Relaxed structures: Im-3m Na(110) on Fd-3m LaRu2(111)

8 cells of Na(110) on 4 of LaRu2(111), with [3-31] along [1-21]; the film is strained by +4.1% and −1.4% in the plane and −0.8% along its normal. The learned potential PET-MAD placed the film on the substrate, for up to three pairs of terminations. DFT then relaxed up to 6 Å on each side of the interface, with the rest of the substrate held and the rest of the film rigid, and the same atoms of each slab alone.

The interface (La24Na32Ru48), relaxed in r2SCAN+rVV10:
104
Lattice="0 9.3785 0 -10.8293 0 0 0 0 38.4" pbc="T T F"
La -8.126 4.685 7.546
La -2.711 4.685 7.546
La -5.418 9.374 7.546
La -0.004 9.374 7.546
Ru -8.127 0.001 9.057
Ru -2.713 0.001 9.057
Ru -9.457 2.322 9.054
Ru -6.774 2.333 9.057
Ru -4.043 2.322 9.054
Ru -1.36 2.333 9.057
Ru -5.42 4.69 9.057
Ru -0.005 4.69 9.057
Ru -9.482 7.022 9.057
Ru -6.75 7.012 9.054
Ru -4.067 7.022 9.057
Ru -1.336 7.012 9.054
La -8.134 4.685 10.799
La -2.719 4.685 10.799
La -5.427 9.374 10.799
La -0.012 9.374 10.799
Ru -5.426 3.122 11.241
Ru -0.011 3.122 11.241
Ru -8.133 7.812 11.241
Ru -2.719 7.812 11.241
La -8.129 1.561 11.878
La -2.714 1.561 11.878
La -5.422 6.25 11.878
La -0.007 6.25 11.878
Ru -5.415 1.563 13.516
Ru 0 1.563 13.516
Ru -9.476 3.908 13.516
Ru -6.768 3.908 13.516
Ru -4.061 3.908 13.516
Ru -1.354 3.908 13.516
Ru -8.122 6.252 13.516
Ru -2.707 6.252 13.516
Ru -9.476 8.597 13.516
Ru -6.768 8.597 13.516
Ru -4.061 8.597 13.516
Ru -1.354 8.597 13.516
La -8.122 1.579 15.202
La -2.701 1.591 15.196
La -10.82 6.272 15.204
La -5.415 6.273 15.196
Ru -10.82 0.026 15.636
Ru -5.417 0.021 15.63
Ru -8.116 4.701 15.641
Ru -2.702 4.728 15.633
La -10.827 3.164 16.295
La -5.408 3.155 16.282
La -8.123 7.832 16.302
La -2.697 7.857 16.273
Ru -9.578 0.736 18.031
Ru -6.653 0.721 18.027
Ru -4.151 0.753 18.01
Ru -1.232 0.755 18.017
Ru -8.123 3.241 18.04
Ru -2.696 3.247 18.038
Ru -9.376 5.418 18.047
Ru -6.872 5.421 18.028
Ru -3.937 5.426 18.009
Ru -1.431 5.437 18.023
Ru -10.811 7.929 18.04
Ru -5.423 7.934 18.027
La -2.684 7.848 19.643
La -5.393 3.121 19.696
La 0 3.138 19.735
Ru -8.108 1.537 19.785
Ru -2.694 1.554 19.797
Ru -5.4 6.244 19.772
Ru -10.818 6.271 19.828
La -8.13 7.808 19.762
Na -2.663 4.804 20.933
Na -8.101 4.644 20.967
Na -5.367 9.33 21.004
Na -0.007 0.046 21.078
Na -3.063 2.068 22.729
Na -5.445 5.925 22.75
Na -7.938 1.551 22.776
Na -10.581 6.076 22.861
Na -2.396 7.992 23.35
Na -10.459 3.118 24.743
Na -5.481 8.598 24.969
Na -9.561 8.868 25.034
Na -5.88 2.776 25.117
Na -3 5.017 25.098
Na -7.859 5.66 25.154
Na -2.294 1.073 25.597
Na -0.268 0.545 27.961
Na -4.329 1.717 27.961
Na -8.39 2.889 27.961
Na -1.622 4.062 27.961
Na -5.683 5.234 27.961
Na -9.744 6.406 27.961
Na -2.976 7.579 27.961
Na -7.037 8.751 27.961
Na -2.299 1.135 30.892
Na -6.36 2.307 30.892
Na -10.421 3.48 30.892
Na -3.652 4.652 30.892
Na -7.713 5.824 30.892
Na -0.945 6.996 30.892
Na -5.006 8.169 30.892
Na -9.067 9.341 30.892

The strained slab of Im-3m Na(110) alone (Na32), relaxed in r2SCAN+rVV10:
32
Lattice="0 9.3785 0 -10.8293 0 0 0 0 22.4" pbc="T T F"
Na -0.213 0.605 6.826
Na -4.292 1.772 6.827
Na -8.346 2.951 6.84
Na -1.58 4.111 6.839
Na -5.636 5.298 6.837
Na -9.705 6.465 6.832
Na -2.926 7.642 6.837
Na -7.002 8.801 6.832
Na -9.031 0.024 9.712
Na -2.254 1.192 9.705
Na -6.318 2.369 9.712
Na -10.381 3.536 9.716
Na -3.61 4.72 9.716
Na -7.681 5.886 9.709
Na -0.903 7.054 9.716
Na -4.971 8.234 9.716
Na -0.228 0.609 12.643
Na -4.289 1.782 12.643
Na -8.35 2.954 12.643
Na -1.582 4.126 12.643
Na -5.643 5.299 12.643
Na -9.704 6.471 12.643
Na -2.935 7.643 12.643
Na -6.996 8.816 12.643
Na -9.027 0.027 15.574
Na -2.258 1.2 15.574
Na -6.319 2.372 15.574
Na -10.38 3.544 15.574
Na -3.612 4.717 15.574
Na -7.673 5.889 15.574
Na -0.905 7.061 15.574
Na -4.966 8.233 15.574
